Relaxed structures: BiTeCl on WSeTe

In the stack, the two sheets are strained by up to about 3% to share a cell.

The stack (Bi12Cl12Se19Te31W19), relaxed in r2SCAN+rVV10:
93
Lattice="14.8118 0 0 -7.4059 12.8274 0 0 0 24.4286" pbc="T T F"
Se 3.896 0.448 6.989
Se 9.747 1.124 6.987
Se 0.777 1.8 6.993
Se 6.626 2.474 6.983
Se 12.475 3.151 6.993
Se 3.505 3.825 6.987
Se 9.357 4.503 6.987
Se 0.388 5.176 6.994
Se 6.235 5.853 6.986
Se -2.728 6.527 6.994
Se 3.117 7.201 6.992
Se 8.966 7.879 6.99
Se 0 8.551 6.996
Se 5.846 9.228 6.992
Se -3.118 9.901 6.993
Se 2.73 10.576 6.993
Se -6.237 11.253 6.994
Se -0.389 11.925 6.99
Se 5.458 12.602 6.993
W 0 0 8.618
W 5.848 0.674 8.606
W 11.695 1.351 8.613
W 2.728 2.023 8.611
W 8.576 2.701 8.602
W -0.389 3.374 8.617
W 5.456 4.05 8.602
W 11.304 4.726 8.614
W 2.338 5.399 8.614
W 8.185 6.077 8.606
W -0.78 6.75 8.62
W 5.066 7.427 8.612
W -3.899 8.102 8.617
W 1.95 8.776 8.618
W 7.795 9.452 8.615
W -1.169 10.128 8.617
W 4.678 10.803 8.617
W -4.288 11.477 8.615
W 1.561 12.153 8.611
Te 3.905 0.452 10.477
Te 9.741 1.132 10.475
Te 0.784 1.799 10.486
Te 6.628 2.477 10.464
Te 12.469 3.152 10.485
Te 3.515 3.821 10.474
Te 9.347 4.5 10.472
Te 0.391 5.173 10.488
Te 6.235 5.844 10.47
Te -2.733 6.526 10.488
Te 3.12 7.196 10.484
Te 8.96 7.872 10.482
Te 0.001 8.553 10.489
Te 5.845 9.223 10.485
Te -3.118 9.904 10.487
Te 2.729 10.58 10.486
Te -6.236 11.251 10.487
Te -0.387 11.934 10.479
Te 5.456 12.605 10.487
Cl 2.771 0.169 14.048
Cl -0.923 2.309 14.045
Cl -0.923 6.586 14.042
Cl -4.623 8.725 14.046
Cl 2.778 8.726 14.045
Cl -0.928 10.85 14.049
Cl 6.482 10.86 14.044
Cl 10.188 0.162 14.051
Cl 6.479 2.307 14.064
Cl 10.195 4.444 14.056
Cl 2.772 4.452 14.053
Cl 6.484 6.593 14.056
Bi 0.311 0.169 15.663
Bi 7.716 0.169 15.667
Bi 4.013 2.306 15.668
Bi 11.422 2.308 15.666
Bi 0.311 4.447 15.663
Bi 7.716 4.447 15.67
Bi -3.391 6.583 15.663
Bi 4.011 6.586 15.666
Bi 0.309 8.721 15.662
Bi 7.714 8.721 15.665
Bi -3.394 10.857 15.664
Bi 4.012 10.861 15.663
Te 5.247 0.17 17.417
Te 12.653 0.17 17.417
Te 1.544 2.308 17.417
Te 8.95 2.308 17.416
Te -2.159 4.446 17.417
Te 5.247 4.446 17.416
Te 1.544 6.583 17.417
Te 8.951 6.584 17.417
Te -2.158 8.722 17.417
Te 5.248 8.721 17.417
Te -5.861 10.86 17.417
Te 1.544 10.859 17.417
